Relaxed point defects in TaCu5Ba4Pm2O14 (P4/mbm)

Each is one defect in a periodic cell, named by the atoms that it adds and removes. Nearby atoms may have rearranged, and its site needn't be the most stable one. Unless it was free, the lattice is the bulk crystal's, which may come from another functional.

One interstitial O atom (Ba16Cu20O57Pm8Ta4), relaxed in r2SCAN with the lattice free:
105
Lattice="5.5197 -5.5197 0 -11.0558 -0.0164 0 27.6395 0.0409 -23.989" pbc="T T T"
O 22.106 -5.494 -22.026
O 19.345 -2.734 -22.026
O 24.869 -2.731 -22.026
O 22.109 0.031 -22.026
Ba 22.107 -2.732 -21.581
Ba 27.635 -2.723 -21.589
Ba 13.82 0.02 -21.587
Ba 19.347 0.028 -21.581
Cu 22.104 -5.494 -19.578
Cu 19.344 -2.734 -19.58
Cu 24.87 -2.729 -19.578
Cu 22.11 0.031 -19.58
O 17.956 -4.117 -19.43
O 20.721 -4.118 -19.415
O 23.484 -4.108 -19.405
O 26.247 -4.112 -19.414
O 15.203 -1.363 -19.433
O 17.968 -1.351 -19.414
O 20.73 -1.355 -19.413
O 23.493 -1.346 -19.415
Pm 16.58 -2.741 -17.924
Pm 22.106 -2.73 -17.899
Pm 13.819 0.021 -17.923
Pm 19.349 0.027 -17.899
O 12.433 -4.13 -16.371
O 15.197 -4.121 -16.403
O 17.961 -4.121 -16.414
O 20.725 -4.116 -16.403
O 9.67 -1.367 -16.407
O 12.436 -1.366 -16.403
O 15.198 -1.359 -16.432
O 17.96 -1.357 -16.403
Cu 13.819 -2.741 -16.226
Cu 19.348 -2.731 -16.222
Cu 11.05 0.011 -16.222
Cu 16.58 0.021 -16.226
Ba 19.322 -5.483 -14.29
Ba 16.596 -2.757 -14.29
Ba 13.787 -5.484 -14.21
Ba 11.076 -2.772 -14.21
O 8.306 -2.733 -13.792
O 13.923 -2.636 -13.793
O 5.419 -0.101 -13.793
O 11.036 -0.003 -13.792
Cu 11.106 -5.453 -12
O 12.431 -4.128 -12
Cu 13.757 -2.803 -12
Cu 8.293 -2.747 -12
Cu 11.05 0.011 -12
O 8.306 -2.733 -10.207
O 13.923 -2.636 -10.206
O 5.419 -0.101 -10.206
O 11.036 -0.003 -10.207
Ba 13.787 -5.484 -9.789
Ba 11.076 -2.772 -9.789
Ba 8.266 -5.499 -9.709
Ba 5.541 -2.774 -9.709
Cu 2.763 -2.757 -7.773
Cu 8.293 -2.747 -7.777
Cu -0.006 -0.006 -7.777
Cu 5.524 0.004 -7.773
O 4.141 -4.137 -7.596
O 6.905 -4.138 -7.585
O 9.669 -4.132 -7.596
O 12.433 -4.13 -7.628
O 1.38 -1.382 -7.596
O 4.142 -1.375 -7.567
O 6.904 -1.374 -7.596
O 9.67 -1.367 -7.592
Pm -0.006 -2.763 -6.1
Pm 5.524 -2.757 -6.075
Pm -2.763 -0.006 -6.1
Pm 2.763 0.004 -6.076
O -1.391 -4.15 -4.584
O 1.372 -4.141 -4.594
O 4.135 -4.145 -4.585
O 6.9 -4.133 -4.569
O -4.144 -1.384 -4.585
O -1.381 -1.388 -4.586
O 1.382 -1.378 -4.584
O 4.147 -1.38 -4.566
Cu -0.007 -5.527 -4.421
Cu -2.767 -2.767 -4.419
Cu 2.758 -2.762 -4.421
Cu -0.002 -0.002 -4.419
Ba -0.005 -2.764 -2.418
Ba 5.523 -2.756 -2.41
Ba -2.764 -0.005 -2.418
Ba 2.764 0.003 -2.412
O -0.006 -5.526 -1.973
O -2.767 -2.766 -1.973
O 2.757 -2.763 -1.973
O -0.003 -0.002 -1.973
O -3.887 -4.418 -0.008
O 1.641 -4.41 -0.002
O -6.649 -3.889 -0.005
O -1.121 -3.881 -0.006
Ta -2.769 -2.769 -0.005
Ta 2.759 -2.76 -0.005
O -4.416 -1.656 -0.005
O 1.112 -1.648 -0.006
O -7.177 -1.128 -0.008
O -1.649 -1.12 -0.002
Ta -5.528 -0.008 -0.005
Ta 0 0 -0.005
